Relaxed structures from a DFT study of CH3CH(CH3)NH2 adsorbed on Al/Ni-terminated NiAl(110)

They can include metastable forms and reference structures, such as a clean host or a free molecule. Learned potentials proposed many of the starting structures, and made any amorphous part.

A slab (Al32C3H9NNi32), relaxed in rev-vdW-DF2 with the first 32 atoms held:
77
Lattice="9.9787 0 0 -3.3262 9.408 0 0 0 25" pbc="T T F"
Ni 0 0 6
Al 2.495 0 6
Ni 4.989 0 6
Al 7.484 0 6
Al -0.832 2.352 6
Ni 1.663 2.352 6
Al 4.158 2.352 6
Ni 6.652 2.352 6
Ni -1.663 4.704 6
Al 0.832 4.704 6
Ni 3.326 4.704 6
Al 5.821 4.704 6
Al -2.495 7.056 6
Ni 0 7.056 6
Al 2.495 7.056 6
Ni 4.989 7.056 6
Al 0.832 1.176 8.037
Ni 3.326 1.176 8.037
Al 5.821 1.176 8.037
Ni 8.316 1.176 8.037
Ni 0 3.528 8.037
Al 2.495 3.528 8.037
Ni 4.989 3.528 8.037
Al 7.484 3.528 8.037
Al -0.832 5.88 8.037
Ni 1.663 5.88 8.037
Al 4.158 5.88 8.037
Ni 6.653 5.88 8.037
Ni -1.663 8.232 8.037
Al 0.832 8.232 8.037
Ni 3.326 8.232 8.037
Al 5.821 8.232 8.037
Al 4.156 2.346 10.048
Ni 1.665 2.353 10.024
Ni 3.324 4.703 10.025
Al -2.488 7.06 10.045
Ni 0.004 7.06 10.023
Ni 4.989 7.059 10.021
Ni -3.326 9.406 10.025
Ni 1.663 9.406 10.024
Al 2.494 0.001 10.059
Al -0.829 2.35 10.06
Ni 6.663 2.367 10.058
Al 0.832 4.708 10.051
Al 5.819 4.704 10.064
Ni 8.302 4.686 10.063
Al 2.498 7.054 10.058
Al 4.154 9.406 10.05
Ni 3.325 1.176 11.983
Ni 8.316 1.163 11.967
Ni 0.011 3.531 11.966
Ni 4.973 3.514 11.961
Ni 1.672 5.88 11.981
Ni 6.661 5.902 11.956
Ni -1.663 8.234 11.983
Ni 3.33 8.227 11.98
Al 5.815 1.164 12.135
Al -0.818 5.891 12.125
Al 0.83 1.179 12.151
Al 2.495 3.528 12.155
Al 4.17 5.873 12.157
Al 0.834 8.232 12.155
Al 5.822 8.228 12.152
Al 7.487 3.513 12.346
N 7.37 3.744 14.42
H 7.198 4.758 14.492
H 8.345 1.26 14.706
H 6.502 3.295 14.746
H -0.55 3.502 14.656
C 8.53 3.347 15.284
C 8.414 1.87 15.622
H 9.298 1.538 16.185
H 7.519 1.675 16.238
H -1.264 5.299 16.231
C -1.361 4.239 16.516
H -0.479 3.971 17.116
H 7.725 4.128 17.151

A slab (Al32C3H9NNi32), relaxed in rev-vdW-DF2 with the first 32 atoms held:
77
Lattice="9.9787 0 0 -3.3262 9.408 0 0 0 25" pbc="T T F"
Ni 0 0 6
Al 2.495 0 6
Ni 4.989 0 6
Al 7.484 0 6
Al -0.832 2.352 6
Ni 1.663 2.352 6
Al 4.158 2.352 6
Ni 6.652 2.352 6
Ni -1.663 4.704 6
Al 0.832 4.704 6
Ni 3.326 4.704 6
Al 5.821 4.704 6
Al -2.495 7.056 6
Ni 0 7.056 6
Al 2.495 7.056 6
Ni 4.989 7.056 6
Al 0.832 1.176 8.037
Ni 3.326 1.176 8.037
Al 5.821 1.176 8.037
Ni 8.316 1.176 8.037
Ni 0 3.528 8.037
Al 2.495 3.528 8.037
Ni 4.989 3.528 8.037
Al 7.484 3.528 8.037
Al -0.832 5.88 8.037
Ni 1.663 5.88 8.037
Al 4.158 5.88 8.037
Ni 6.653 5.88 8.037
Ni -1.663 8.232 8.037
Al 0.832 8.232 8.037
Ni 3.326 8.232 8.037
Al 5.821 8.232 8.037
Ni 0 0.001 10.025
Ni 4.992 0.004 10.024
Ni 1.664 2.348 10.026
Ni 6.651 2.349 10.022
Al 9.144 2.348 10.048
Ni 3.33 4.704 10.022
Al 2.497 7.062 10.047
Ni 4.988 7.055 10.026
Al 2.499 0 10.051
Al 4.156 2.353 10.057
Ni -1.651 4.72 10.055
Al 0.834 4.701 10.062
Al 5.821 4.7 10.05
Ni -0.013 7.034 10.065
Al 7.482 7.057 10.062
Al 4.16 9.406 10.059
Ni 3.325 1.182 11.982
Ni 8.318 1.171 11.982
Ni -0.004 3.512 11.963
Ni 4.986 3.527 11.98
Ni 1.679 5.891 11.958
Ni 6.647 5.873 11.969
Ni -1.66 8.239 11.967
Ni 3.331 8.231 11.983
Al 7.477 3.515 12.12
Al 0.84 8.246 12.125
Al 0.833 1.173 12.155
Al 5.823 1.177 12.156
Al 2.487 3.535 12.158
Al 4.157 5.878 12.153
Al 5.829 8.227 12.16
Al -0.845 5.871 12.364
N -0.587 5.949 14.446
H 0.442 5.985 14.501
H -1.038 3.932 14.733
H 6.814 5.271 14.767
H -0.926 6.865 14.773
C -1.103 4.857 15.336
C 7.42 5.138 15.678
H 6.996 4.301 16.251
H 0.819 4.482 16.288
H 7.333 6.053 16.288
C -0.222 4.702 16.57
H -0.585 3.871 17.192
H -0.233 5.618 17.182

A slab (Al32C3H9NNi32), relaxed in rev-vdW-DF2 with the first 32 atoms held:
77
Lattice="9.9787 0 0 -3.3262 9.408 0 0 0 25" pbc="T T F"
Ni 0 0 6
Al 2.495 0 6
Ni 4.989 0 6
Al 7.484 0 6
Al -0.832 2.352 6
Ni 1.663 2.352 6
Al 4.158 2.352 6
Ni 6.652 2.352 6
Ni -1.663 4.704 6
Al 0.832 4.704 6
Ni 3.326 4.704 6
Al 5.821 4.704 6
Al -2.495 7.056 6
Ni 0 7.056 6
Al 2.495 7.056 6
Ni 4.989 7.056 6
Al 0.832 1.176 8.037
Ni 3.326 1.176 8.037
Al 5.821 1.176 8.037
Ni 8.316 1.176 8.037
Ni 0 3.528 8.037
Al 2.495 3.528 8.037
Ni 4.989 3.528 8.037
Al 7.484 3.528 8.037
Al -0.832 5.88 8.037
Ni 1.663 5.88 8.037
Al 4.158 5.88 8.037
Ni 6.653 5.88 8.037
Ni -1.663 8.232 8.037
Al 0.832 8.232 8.037
Ni 3.326 8.232 8.037
Al 5.821 8.232 8.037
Ni -0.001 0.002 10.025
Ni 4.992 0.004 10.024
Ni 1.664 2.349 10.026
Ni 6.651 2.35 10.022
Al 9.143 2.349 10.049
Ni 3.329 4.704 10.022
Al 2.496 7.062 10.047
Ni 4.987 7.056 10.026
Al 2.499 0.001 10.05
Al 4.155 2.354 10.058
Ni -1.652 4.72 10.055
Al 0.833 4.702 10.062
Al 5.82 4.7 10.05
Ni -0.014 7.035 10.065
Al 7.482 7.058 10.062
Al 4.16 9.407 10.058
Ni 3.324 1.183 11.982
Ni 8.317 1.172 11.982
Ni -0.005 3.514 11.963
Ni 4.985 3.529 11.98
Ni 1.677 5.891 11.958
Ni 6.644 5.874 11.969
Ni -1.661 8.242 11.966
Ni 3.331 8.232 11.982
Al 7.477 3.516 12.122
Al 0.839 8.247 12.125
Al 0.831 1.175 12.156
Al 5.822 1.178 12.156
Al 2.486 3.536 12.158
Al 4.155 5.879 12.152
Al 5.828 8.229 12.158
Al -0.847 5.874 12.362
N -0.595 5.955 14.444
H 0.434 5.923 14.506
H 6.764 5.44 14.733
H -1.174 3.977 14.765
H -0.874 6.897 14.754
C -1.192 4.918 15.346
C 7.347 5.296 15.657
H 6.864 4.503 16.245
H 7.307 6.231 16.241
H 0.689 4.449 16.339
C -0.342 4.736 16.598
H -0.764 3.942 17.232
H -0.308 5.664 17.191

A slab (Al32C3H9NNi32), relaxed in rev-vdW-DF2 with the first 32 atoms held:
77
Lattice="9.9787 0 0 -3.3262 9.408 0 0 0 25" pbc="T T F"
Ni 0 0 6
Al 2.495 0 6
Ni 4.989 0 6
Al 7.484 0 6
Al -0.832 2.352 6
Ni 1.663 2.352 6
Al 4.158 2.352 6
Ni 6.652 2.352 6
Ni -1.663 4.704 6
Al 0.832 4.704 6
Ni 3.326 4.704 6
Al 5.821 4.704 6
Al -2.495 7.056 6
Ni 0 7.056 6
Al 2.495 7.056 6
Ni 4.989 7.056 6
Al 0.832 1.176 8.037
Ni 3.326 1.176 8.037
Al 5.821 1.176 8.037
Ni 8.316 1.176 8.037
Ni 0 3.528 8.037
Al 2.495 3.528 8.037
Ni 4.989 3.528 8.037
Al 7.484 3.528 8.037
Al -0.832 5.88 8.037
Ni 1.663 5.88 8.037
Al 4.158 5.88 8.037
Ni 6.653 5.88 8.037
Ni -1.663 8.232 8.037
Al 0.832 8.232 8.037
Ni 3.326 8.232 8.037
Al 5.821 8.232 8.037
Ni 0.001 0 10.025
Ni 1.659 2.351 10.022
Ni -1.661 4.706 10.023
Ni 3.325 4.708 10.022
Al 5.826 4.709 10.045
Ni -0.001 7.054 10.024
Ni 4.99 7.056 10.025
Al -0.834 9.402 10.045
Ni 5.001 0.02 10.06
Ni 6.637 2.334 10.06
Al 4.155 2.354 10.063
Al 9.144 2.354 10.054
Al 0.833 4.703 10.057
Al -2.495 7.056 10.06
Al 2.492 7.058 10.055
Al 4.159 9.407 10.058
Ni 3.309 1.163 11.957
Ni 8.311 1.171 11.975
Ni 0.004 3.528 11.979
Ni 4.996 3.548 11.957
Ni 1.665 5.876 11.979
Ni 6.65 5.88 11.983
Ni -1.664 8.235 11.983
Ni 3.33 8.238 11.975
Al 7.492 3.538 12.127
Al 0.826 8.221 12.128
Al 0.831 1.178 12.15
Al 2.503 3.522 12.154
Al -0.831 5.88 12.155
Al 4.156 5.88 12.15
Al 5.822 8.232 12.15
Al 5.831 1.169 12.392
H 4.48 1.12 14.527
N 5.463 1.43 14.467
H 5.414 2.46 14.523
H 8.189 1.118 14.702
H 3.373 8.39 14.707
C 6.241 0.892 15.635
C 7.656 1.449 15.608
H 7.661 2.551 15.618
H 1.85 8.392 15.63
C 2.882 8.779 15.614
H 8.214 1.097 16.488
H 3.41 8.38 16.493
H 5.734 1.248 16.552

A slab (Al32C3H9NNi32), relaxed in rev-vdW-DF2 with the first 32 atoms held:
77
Lattice="9.9787 0 0 -3.3262 9.408 0 0 0 25" pbc="T T F"
Ni 0 0 6
Al 2.495 0 6
Ni 4.989 0 6
Al 7.484 0 6
Al -0.832 2.352 6
Ni 1.663 2.352 6
Al 4.158 2.352 6
Ni 6.652 2.352 6
Ni -1.663 4.704 6
Al 0.832 4.704 6
Ni 3.326 4.704 6
Al 5.821 4.704 6
Al -2.495 7.056 6
Ni 0 7.056 6
Al 2.495 7.056 6
Ni 4.989 7.056 6
Al 0.832 1.176 8.037
Ni 3.326 1.176 8.037
Al 5.821 1.176 8.037
Ni 8.316 1.176 8.037
Ni 0 3.528 8.037
Al 2.495 3.528 8.037
Ni 4.989 3.528 8.037
Al 7.484 3.528 8.037
Al -0.832 5.88 8.037
Ni 1.663 5.88 8.037
Al 4.158 5.88 8.037
Ni 6.653 5.88 8.037
Ni -1.663 8.232 8.037
Al 0.832 8.232 8.037
Ni 3.326 8.232 8.037
Al 5.821 8.232 8.037
Ni 1.671 2.348 10.05
Ni 6.652 2.364 10.017
Ni -1.658 4.7 10.031
Ni 3.338 4.704 10.017
Ni -0.011 7.054 10.019
Ni 4.983 7.059 10.033
Ni -3.323 9.398 10.017
Al 2.512 0.022 10.114
Ni 4.983 0.003 10.052
Al 7.485 0.001 10.054
Al 4.142 2.326 10.112
Al -0.83 2.35 10.052
Al 0.832 4.704 10.053
Al 5.826 4.712 10.05
Al 7.479 7.049 10.05
Al 2.493 7.055 10.054
Ni 8.325 1.177 11.982
Ni 0.009 3.518 11.985
Ni 5.018 3.566 11.973
Ni 1.662 5.881 11.983
Ni 6.654 5.882 11.99
Ni -1.691 8.189 11.978
Ni 3.316 8.235 11.987
Al 0.805 1.158 12.101
Al 5.867 1.192 12.095
Al 2.497 3.568 12.098
Al 0.827 8.192 12.108
Ni 3.329 1.166 12.233
Al 7.494 3.528 12.167
Al -0.829 5.865 12.163
Al 4.155 5.887 12.167
Al 5.809 8.23 12.162
N 3.483 1.314 14.357
H 3.905 2.248 14.443
H -1.466 8.587 14.629
H 4.209 0.658 14.673
H 1.451 1.648 14.736
C 2.309 1.207 15.278
C -1.306 9.15 15.564
H -0.466 8.686 16.109
H -2.211 9.05 16.18
H 2.736 3.076 16.314
C 2.541 2.018 16.549
H 3.4 1.624 17.117
H 1.655 1.975 17.199
